Relaxed structures: P63mc CdSe(11-20) on R-3m BaGeF6(10-10)

1 cell of CdSe(11-20) on 1 of BaGeF6(10-10), with [0001] along [0001]; the film is strained by +0.1% and −3.0% in the plane and +1.8% along its normal. The learned potential PET-MAD placed the film on the substrate, for up to three pairs of terminations. DFT then relaxed up to 6 Å on each side of the interface, with the rest of the substrate held and the rest of the film rigid, and the same atoms of each slab alone.

The interface (9 Ba, 22 Cd, 54 F, 9 Ge and 22 Se atoms), relaxed in r2SCAN+rVV10:
116
Lattice="7.0581 0 0 0 7.2708 0 0 0 57.6" pbc="T T F"
F 4.658 -0.001 7.056
F 6.936 1.235 7.733
F 6.95 6.05 7.727
Ge 5.839 0.001 8.399
Ba 2.263 0.004 8.595
F 4.759 1.268 9.172
F 0.053 3.642 9.2
F 4.768 5.995 9.167
F 2.269 2.406 9.757
F 2.269 4.872 9.762
F 6.872 0.002 9.919
Ge 1.195 3.638 10.546
Ba 4.772 3.637 10.59
F 2.435 0.002 11.284
F 0.179 2.378 11.347
F 0.178 4.895 11.35
F 2.341 3.635 11.939
F 4.593 1.245 11.992
F 4.596 6.026 11.989
Ba 7.042 0.003 12.679
Ge 3.525 7.27 12.729
F 2.45 1.254 13.444
F 4.803 3.635 13.371
F 2.45 6.017 13.444
F 6.961 2.381 14.095
F 6.961 4.889 14.095
F 4.608 0 14.168
Ba 2.353 3.635 14.819
Ge 5.882 3.635 14.819
F 0.098 0 15.47
F 4.803 2.381 15.543
F 4.803 4.889 15.543
F 2.255 1.254 16.194
F 2.255 6.017 16.194
F 6.961 3.635 16.267
Ge 1.176 0 16.918
Ba 4.705 0 16.918
F 0.098 1.254 17.642
F 2.45 3.635 17.569
F 0.098 6.017 17.642
F 4.608 2.381 18.293
F 4.608 4.889 18.293
F 2.255 0 18.366
Ba 0 3.635 19.017
Ge 3.529 3.635 19.017
F 4.803 0 19.668
F 2.45 2.381 19.741
F 2.45 4.889 19.741
F 6.961 1.254 20.392
F 6.961 6.017 20.392
F 4.608 3.635 20.465
Ge 5.885 0.004 21.11
Ba 2.359 7.267 21.124
F 4.808 1.257 21.824
F 0.015 3.576 21.884
F 4.827 6.029 21.867
F 2.17 4.85 22.398
F 6.975 0.027 22.549
F 2.179 2.336 22.555
Ge 1.16 3.643 23.279
Ba 4.646 3.624 23.25
F 2.596 7.132 23.815
F 0.078 4.906 24.005
F 0.098 2.436 24.122
F 4.71 1.172 24.565
F 2.308 3.752 24.617
F 4.674 5.933 24.803
Ba 0.079 0.01 25.249
Ge 3.559 7.256 25.346
F 2.502 1.34 25.831
F 2.405 6.138 26.109
F 4.553 0.154 26.842
Se 4.215 3.811 28.01
Se 0.655 0.987 28.345
Cd 3.208 1.484 28.517
Cd 6.537 3.203 28.875
Cd 3.428 4.774 30.328
Se 4.219 0.025 30.487
Se 0.761 4.707 30.557
Cd 6.858 7.157 30.559
Se 4.234 3.663 32.635
Se 0.731 1.095 32.713
Cd 3.38 1.164 32.714
Cd 6.871 3.558 32.748
Se 0.732 4.745 34.896
Cd 3.376 4.77 34.897
Se 4.261 7.246 34.897
Cd 6.906 7.221 34.897
Se 0.732 1.11 37.098
Cd 3.376 1.134 37.099
Se 4.261 3.611 37.099
Cd 6.906 3.586 37.099
Se 0.732 4.745 39.3
Cd 3.376 4.77 39.301
Se 4.261 7.246 39.301
Cd 6.906 7.221 39.301
Se 0.732 1.11 41.502
Cd 3.376 1.134 41.503
Se 4.261 3.611 41.503
Cd 6.906 3.586 41.503
Se 0.732 4.745 43.705
Cd 3.376 4.77 43.705
Se 4.261 7.246 43.705
Cd 6.906 7.221 43.705
Se 0.704 1.079 45.934
Cd 3.349 1.159 45.861
Se 4.234 3.641 45.933
Cd 6.88 3.56 45.86
Se 4.229 0.028 48.075
Se 0.701 4.692 48.076
Cd 3.376 4.798 48.18
Cd 6.905 7.191 48.18
Cd 2.983 1.579 49.778
Cd 6.512 3.136 49.777
Se 0.599 0.941 50.472
Se 4.128 3.774 50.471

The strained slab of P63mc CdSe(11-20) alone (22 Cd and 22 Se atoms), relaxed in r2SCAN+rVV10:
44
Lattice="7.0581 0 0 0 7.2708 0 0 0 35.84" pbc="T T F"
Se 0.561 0.95 6.749
Se 4.089 3.777 6.752
Cd 2.942 1.585 7.444
Cd 6.472 3.142 7.442
Cd 3.338 4.801 9.041
Cd 6.87 7.2 9.04
Se 4.195 0.029 9.145
Se 0.663 4.699 9.143
Se 0.667 1.085 11.289
Se 4.196 3.647 11.29
Cd 3.313 1.164 11.359
Cd 6.841 3.565 11.359
Se 0.694 4.751 13.515
Cd 3.338 4.776 13.516
Cd 6.869 7.227 13.515
Se 4.223 7.252 13.516
Se 0.694 1.116 15.717
Cd 3.338 1.14 15.718
Se 4.223 3.616 15.718
Cd 6.869 3.592 15.717
Se 0.694 4.751 17.919
Cd 3.338 4.776 17.92
Cd 6.869 7.227 17.919
Se 4.223 7.252 17.92
Se 0.694 1.116 20.121
Cd 3.338 1.14 20.122
Se 4.223 3.616 20.122
Cd 6.869 3.592 20.121
Se 0.694 4.751 22.323
Cd 3.338 4.776 22.324
Cd 6.869 7.227 22.323
Se 4.223 7.252 22.324
Cd 3.312 1.165 24.479
Cd 6.842 3.566 24.479
Se 0.666 1.084 24.552
Se 4.197 3.646 24.551
Se 4.192 0.033 26.694
Se 0.664 4.698 26.695
Cd 3.338 4.803 26.798
Cd 6.868 7.197 26.799
Cd 2.945 1.585 28.396
Cd 6.474 3.142 28.396
Se 0.561 0.947 29.091
Se 4.09 3.78 29.089
